Relaxed structures: Fm-3m TbAs(100) on Pnma BaCu2Se2(100)

5 cells of TbAs(100) on 2 of BaCu2Se2(100), with [011] along [010]; the film is strained by +4.4% and +1.4% in the plane and −0.7% along its normal. The learned potential PET-MAD placed the film on the substrate, for up to three pairs of terminations. DFT then relaxed up to 6 Å on each side of the interface, with the rest of the substrate held and the rest of the film rigid, and the same atoms of each slab alone.

The interface (20 As, 20 Ba, 40 Cu, 40 Se and 20 Tb atoms), relaxed in r2SCAN+rVV10:
140
Lattice="4.1754 0 0 0 21.5032 0 0 0 48" pbc="T T F"
Se 3.13 4.969 7.178
Se 3.13 15.721 7.178
Ba 1.041 7.089 8.011
Ba 1.041 17.84 8.011
Ba 3.131 2.05 8.288
Ba 3.131 12.801 8.288
Se 1.044 10.358 8.743
Se 1.044 21.11 8.743
Cu 3.12 4.954 9.607
Cu 3.12 15.706 9.607
Cu 3.131 9.573 9.808
Cu 3.131 20.325 9.808
Se 1.044 3.571 10.31
Se 1.044 14.322 10.31
Se 3.131 7.217 10.63
Se 3.131 17.969 10.63
Cu 1.043 1.117 10.895
Cu 1.043 11.869 10.895
Cu 1.039 5.888 11.204
Cu 1.039 16.64 11.204
Se 3.13 0.394 11.909
Se 3.13 11.146 11.909
Ba 1.044 8.845 12.719
Ba 1.044 19.597 12.719
Ba 3.131 3.469 12.883
Ba 3.131 14.221 12.883
Se 1.044 5.796 13.665
Se 1.044 16.548 13.665
Cu 3.131 0.466 14.439
Cu 3.131 11.217 14.439
Cu 3.131 6.573 14.655
Cu 3.131 17.325 14.655
Se 1.044 1.822 14.973
Se 1.044 12.573 14.973
Se 3.131 8.93 15.385
Se 3.131 19.681 15.385
Cu 1.044 4.179 15.702
Cu 1.044 14.93 15.702
Cu 1.044 10.286 15.918
Cu 1.044 21.037 15.918
Se 3.131 4.955 16.693
Se 3.131 15.707 16.693
Ba 1.044 7.282 17.475
Ba 1.044 18.034 17.475
Ba 3.131 1.906 17.638
Ba 3.131 12.658 17.638
Se 1.044 10.331 18.42
Se 1.044 21.083 18.42
Cu 3.131 4.91 19.195
Cu 3.131 15.662 19.195
Cu 3.131 9.554 19.411
Cu 3.131 20.306 19.411
Se 1.044 3.554 19.728
Se 1.044 14.306 19.728
Se 3.131 7.198 20.14
Se 3.131 17.949 20.14
Cu 1.044 1.197 20.457
Cu 1.044 11.949 20.457
Cu 1.044 5.842 20.673
Cu 1.044 16.593 20.673
Se 3.131 0.42 21.448
Se 3.131 11.172 21.448
Ba 1.044 8.845 22.23
Ba 1.044 19.597 22.23
Ba 3.131 3.469 22.393
Ba 3.131 14.221 22.393
Se 1.044 5.796 23.175
Se 1.044 16.548 23.175
Cu 3.131 0.466 23.95
Cu 3.131 11.217 23.95
Cu 3.131 6.573 24.166
Cu 3.131 17.325 24.166
Se 1.044 1.822 24.483
Se 1.044 12.573 24.483
Se 3.131 8.93 24.895
Se 3.131 19.681 24.895
Cu 1.051 10.246 25.072
Cu 1.046 14.896 25.212
Cu 0.999 4.144 25.258
Cu 1.064 21.031 25.396
Se 3.131 15.633 26.116
Se 3.071 4.949 26.166
Ba 0.962 18.023 26.833
Ba 0.942 7.356 27.106
Ba 3.26 1.775 27.153
Ba 3.283 12.628 27.345
Se 1.184 20.992 27.978
Cu 2.411 4.806 28.549
Cu 3.34 15.767 28.606
Se 1.503 10.475 29.026
Se 1.26 14.648 29.177
Se 1.263 2.91 29.281
Se 2.839 18.114 29.31
Se 3.062 6.879 29.483
Cu 3.624 20.429 29.567
Cu 3.636 9.519 30.011
Cu 0.241 4.915 30.055
Cu 0.759 17.011 30.118
Cu 0.954 12.514 30.182
Cu 1.594 0.102 30.364
As 3.757 0.067 31.77
Tb 1.812 2.501 32.087
Tb 1.918 6.59 32.147
Tb 2.008 19.112 32.053
As 3.975 8.704 32.248
As 3.941 12.83 32.189
Tb 1.884 14.948 32.16
As 3.93 4.484 32.323
Tb 1.853 10.696 32.263
As 4.091 17.058 32.313
Tb 3.951 0.013 34.957
As 1.873 2.147 34.993
As 1.912 19.381 34.979
Tb 3.972 4.362 35.095
As 1.887 6.503 35.077
Tb 3.972 8.631 35.084
As 1.895 10.773 35.106
Tb 3.994 12.902 35.07
As 1.92 15.03 35.069
Tb 4.022 17.189 35.08
As 3.986 0.015 37.926
As 3.986 4.316 37.926
As 3.986 8.617 37.926
As 3.986 12.917 37.926
As 3.986 17.218 37.926
Tb 1.903 2.167 37.957
Tb 1.903 6.468 37.957
Tb 1.903 10.768 37.957
Tb 1.903 15.069 37.957
Tb 1.903 19.369 37.957
Tb 3.987 0.018 40.721
Tb 3.987 4.318 40.721
Tb 3.987 8.619 40.721
Tb 3.987 12.92 40.721
Tb 3.987 17.22 40.721
As 1.902 2.166 40.86
As 1.902 6.467 40.86
As 1.902 10.768 40.86
As 1.902 15.068 40.86
As 1.902 19.369 40.86

The strained slab of Fm-3m TbAs(100) alone (20 As and 20 Tb atoms), relaxed in r2SCAN+rVV10:
40
Lattice="4.1754 0 0 0 21.5032 0 0 0 22.4" pbc="T T F"
As 4.005 0.025 6.841
As 4.005 4.326 6.841
As 4.005 8.626 6.841
As 4.005 12.927 6.841
As 4.005 17.227 6.841
Tb 1.915 2.177 6.985
Tb 1.915 6.478 6.985
Tb 1.915 10.778 6.985
Tb 1.915 15.079 6.985
Tb 1.915 19.379 6.985
Tb 4.005 0.024 9.742
Tb 4.005 4.325 9.742
Tb 4.005 8.626 9.742
Tb 4.005 12.926 9.742
Tb 4.005 17.227 9.742
As 1.915 2.175 9.784
As 1.915 6.476 9.784
As 1.915 10.777 9.784
As 1.915 15.077 9.784
As 1.915 19.378 9.784
As 4.004 0.022 12.624
As 4.004 4.322 12.624
As 4.004 8.623 12.624
As 4.004 12.924 12.624
As 4.004 17.224 12.624
Tb 1.921 2.173 12.656
Tb 1.921 6.474 12.656
Tb 1.921 10.774 12.656
Tb 1.921 15.075 12.656
Tb 1.921 19.376 12.656
Tb 4.004 0.024 15.42
Tb 4.004 4.325 15.42
Tb 4.004 8.625 15.42
Tb 4.004 12.926 15.42
Tb 4.004 17.227 15.42
As 1.919 2.172 15.559
As 1.919 6.473 15.559
As 1.919 10.774 15.559
As 1.919 15.074 15.559
As 1.919 19.375 15.559

The interface (20 As, 20 Ba, 40 Cu, 40 Se and 20 Tb atoms), relaxed in r2SCAN+rVV10:
140
Lattice="4.1754 0 0 0 21.5032 0 0 0 48" pbc="T T F"
Ba 3.128 3.75 7.012
Ba 3.128 14.502 7.012
Se 1.042 5.989 7.307
Se 1.042 16.741 7.307
Cu 3.128 7.029 7.802
Cu 3.128 17.78 7.802
Cu 3.134 0.567 8.503
Cu 3.134 11.319 8.503
Se 1.043 1.842 8.557
Se 1.043 12.594 8.557
Se 3.13 9.015 9.062
Se 3.13 19.766 9.062
Cu 1.041 4.359 9.343
Cu 1.041 15.11 9.343
Cu 1.045 10.213 9.627
Cu 1.045 20.964 9.627
Se 3.13 4.92 10.414
Se 3.13 15.671 10.414
Ba 1.041 7.297 11.083
Ba 1.041 18.049 11.083
Ba 3.131 1.909 11.452
Ba 3.131 12.661 11.452
Se 1.044 10.331 12.116
Se 1.044 21.083 12.116
Cu 3.131 4.91 12.891
Cu 3.131 15.662 12.891
Cu 3.131 9.554 13.107
Cu 3.131 20.306 13.107
Se 1.044 3.554 13.424
Se 1.044 14.306 13.424
Se 3.131 7.198 13.836
Se 3.131 17.949 13.836
Cu 1.044 1.197 14.154
Cu 1.044 11.949 14.154
Cu 1.044 5.842 14.37
Cu 1.044 16.593 14.37
Se 3.131 0.42 15.144
Se 3.131 11.172 15.144
Ba 1.044 8.845 15.926
Ba 1.044 19.597 15.926
Ba 3.131 3.469 16.09
Ba 3.131 14.221 16.09
Se 1.044 5.796 16.872
Se 1.044 16.548 16.872
Cu 3.131 0.466 17.646
Cu 3.131 11.217 17.646
Cu 3.131 6.573 17.862
Cu 3.131 17.325 17.862
Se 1.044 1.822 18.18
Se 1.044 12.573 18.18
Se 3.131 8.93 18.592
Se 3.131 19.681 18.592
Cu 1.044 4.179 18.909
Cu 1.044 14.93 18.909
Cu 1.044 10.286 19.125
Cu 1.044 21.037 19.125
Se 3.131 4.955 19.9
Se 3.131 15.707 19.9
Ba 1.044 7.282 20.682
Ba 1.044 18.034 20.682
Ba 3.131 1.906 20.845
Ba 3.131 12.658 20.845
Se 1.044 10.331 21.627
Se 1.044 21.083 21.627
Cu 3.131 4.91 22.402
Cu 3.131 15.662 22.402
Cu 3.131 9.554 22.618
Cu 3.131 20.306 22.618
Se 1.044 3.554 22.935
Se 1.044 14.306 22.935
Se 3.131 7.198 23.347
Se 3.131 17.949 23.347
Cu 1.044 1.197 23.665
Cu 1.044 11.949 23.665
Cu 1.044 5.842 23.88
Cu 1.044 16.593 23.88
Se 3.132 0.409 24.561
Se 3.131 11.157 24.663
Ba 1.045 19.619 25.201
Ba 1.044 9.022 25.582
Ba 3.132 3.341 25.707
Se 1.045 5.817 26.273
Se 1.047 16.321 26.255
Ba 3.136 13.781 26.418
Cu 3.135 17.365 26.685
Cu 3.134 0.311 27.045
Cu 3.133 6.711 27.04
Se 1.046 1.456 27.608
Se 3.134 19.467 28.016
Cu 1.046 20.711 28.181
Se 1.051 11.824 28.521
Cu 3.14 10.696 28.742
Se 3.135 8.243 28.939
Ba 1.047 17.382 29.239
Ba 1.047 5.679 29.378
Se 3.135 15.064 29.533
Se 3.135 3.399 29.563
Cu 1.053 9.53 29.88
Cu 1.048 2.06 30.013
Cu 1.046 13.769 30.071
As 1.048 0.95 32.185
Tb 3.135 3.158 32.292
As 1.048 9.622 32.272
Tb 3.135 11.725 32.31
As 1.048 18.138 32.305
As 1.048 5.424 32.443
Tb 3.135 7.517 32.44
As 1.047 13.76 32.442
Tb 3.135 15.847 32.363
Tb 3.136 20.311 32.374
Tb 1.049 1.023 35.146
As 3.136 3.14 35.22
Tb 1.049 5.278 35.237
As 3.136 7.475 35.242
Tb 1.049 9.608 35.205
As 3.136 11.716 35.197
Tb 1.049 13.864 35.233
As 3.136 16.022 35.231
Tb 1.049 18.157 35.201
As 3.136 20.342 35.179
As 1.046 0.988 38.083
Tb 3.139 3.14 38.114
As 1.046 5.289 38.083
Tb 3.139 7.441 38.114
As 1.046 9.59 38.083
Tb 3.139 11.741 38.114
As 1.046 13.89 38.083
Tb 3.139 16.042 38.114
As 1.046 18.191 38.083
Tb 3.139 20.343 38.114
Tb 1.047 0.991 40.877
Tb 1.047 5.291 40.877
Tb 1.047 9.592 40.877
Tb 1.047 13.893 40.877
Tb 1.047 18.193 40.877
As 3.137 3.139 41.016
As 3.137 7.44 41.016
As 3.137 11.741 41.016
As 3.137 16.041 41.016
As 3.137 20.342 41.016

The interface (20 As, 20 Ba, 40 Cu, 40 Se and 20 Tb atoms), relaxed in r2SCAN+rVV10:
140
Lattice="4.1754 0 0 0 21.5032 0 0 0 48" pbc="T T F"
Cu 3.131 0.571 7.01
Cu 3.131 11.322 7.01
Se 1.043 1.733 7.104
Se 1.043 12.485 7.104
Cu 3.126 6.702 7.39
Cu 3.126 17.454 7.39
Se 3.131 8.948 7.572
Se 3.131 19.7 7.572
Cu 1.044 3.889 8.072
Cu 1.044 14.64 8.072
Cu 1.043 10.225 8.161
Cu 1.043 20.977 8.161
Se 3.131 4.876 8.742
Se 3.131 15.627 8.742
Ba 1.04 7.314 9.774
Ba 1.04 18.066 9.774
Ba 3.131 1.835 9.902
Ba 3.131 12.587 9.902
Se 1.044 10.33 10.682
Se 1.044 21.082 10.682
Cu 3.128 4.884 11.421
Cu 3.128 15.636 11.421
Cu 3.131 9.554 11.626
Cu 3.131 20.306 11.626
Se 1.044 3.554 11.944
Se 1.044 14.306 11.944
Se 3.131 7.198 12.355
Se 3.131 17.949 12.355
Cu 1.044 1.197 12.673
Cu 1.044 11.949 12.673
Cu 1.044 5.842 12.889
Cu 1.044 16.593 12.889
Se 3.131 0.42 13.663
Se 3.131 11.172 13.663
Ba 1.044 8.845 14.445
Ba 1.044 19.597 14.445
Ba 3.131 3.469 14.609
Ba 3.131 14.221 14.609
Se 1.044 5.796 15.391
Se 1.044 16.548 15.391
Cu 3.131 0.466 16.166
Cu 3.131 11.217 16.166
Cu 3.131 6.573 16.381
Cu 3.131 17.325 16.381
Se 1.044 1.822 16.699
Se 1.044 12.573 16.699
Se 3.131 8.93 17.111
Se 3.131 19.681 17.111
Cu 1.044 4.179 17.428
Cu 1.044 14.93 17.428
Cu 1.044 10.286 17.644
Cu 1.044 21.037 17.644
Se 3.131 4.955 18.419
Se 3.131 15.707 18.419
Ba 1.044 7.282 19.201
Ba 1.044 18.034 19.201
Ba 3.131 1.906 19.364
Ba 3.131 12.658 19.364
Se 1.044 10.331 20.146
Se 1.044 21.083 20.146
Cu 3.131 4.91 20.921
Cu 3.131 15.662 20.921
Cu 3.131 9.554 21.137
Cu 3.131 20.306 21.137
Se 1.044 3.554 21.454
Se 1.044 14.306 21.454
Se 3.131 7.198 21.866
Se 3.131 17.949 21.866
Cu 1.044 1.197 22.183
Cu 1.044 11.949 22.183
Cu 1.044 5.842 22.399
Cu 1.044 16.593 22.399
Se 3.131 0.42 23.174
Se 3.131 11.172 23.174
Ba 1.044 8.845 23.956
Ba 1.044 19.597 23.956
Ba 3.135 3.49 24.095
Ba 3.13 14.225 24.154
Se 1.051 5.803 24.881
Se 1.047 16.554 24.904
Cu 3.115 0.495 25.661
Cu 3.105 11.211 25.686
Cu 3.139 6.501 25.935
Cu 3.136 17.224 26.007
Se 1.038 1.889 26.14
Se 1.025 12.585 26.267
Se 3.13 8.89 26.571
Se 3.131 19.692 26.588
Cu 1.08 4.234 26.941
Cu 1.039 10.233 27.112
Cu 1.055 14.956 27.081
Cu 1.03 21.143 27.095
Se 3.175 5.005 27.983
Se 3.146 15.756 28.058
Ba 1.097 7.28 28.746
Ba 1.071 18.196 28.659
Ba 3.086 1.978 28.814
Ba 3.076 12.515 28.913
Se 0.974 10.276 29.549
Se 0.989 21.285 29.522
As 2.999 7.034 32.054
Tb 0.93 0.359 32.24
As 3.003 2.661 32.171
Tb 0.917 9.351 32.23
As 3.001 15.577 32.283
As 3.008 19.672 32.312
Tb 0.907 4.824 32.366
As 3.013 11.499 32.374
Tb 0.92 13.516 32.564
Tb 0.914 17.655 32.576
Tb 3.004 2.649 35.127
Tb 3.002 7.033 35.1
As 0.918 0.524 35.175
As 0.915 4.849 35.158
As 0.917 9.148 35.163
Tb 3.006 11.275 35.208
Tb 3.005 19.905 35.192
As 0.918 13.459 35.294
Tb 3.004 15.584 35.252
As 0.917 17.72 35.295
Tb 0.919 0.539 38.107
As 3.002 2.689 38.075
Tb 0.919 4.84 38.107
As 3.002 6.989 38.075
Tb 0.919 9.141 38.107
As 3.002 11.29 38.075
Tb 0.919 13.441 38.107
As 3.002 15.591 38.075
Tb 0.919 17.742 38.107
As 3.002 19.891 38.075
Tb 3.002 2.691 40.87
Tb 3.002 6.992 40.87
Tb 3.002 11.292 40.87
Tb 3.002 15.593 40.87
Tb 3.002 19.893 40.87
As 0.917 0.539 41.01
As 0.917 4.84 41.01
As 0.917 9.14 41.01
As 0.917 13.441 41.01
As 0.917 17.741 41.01
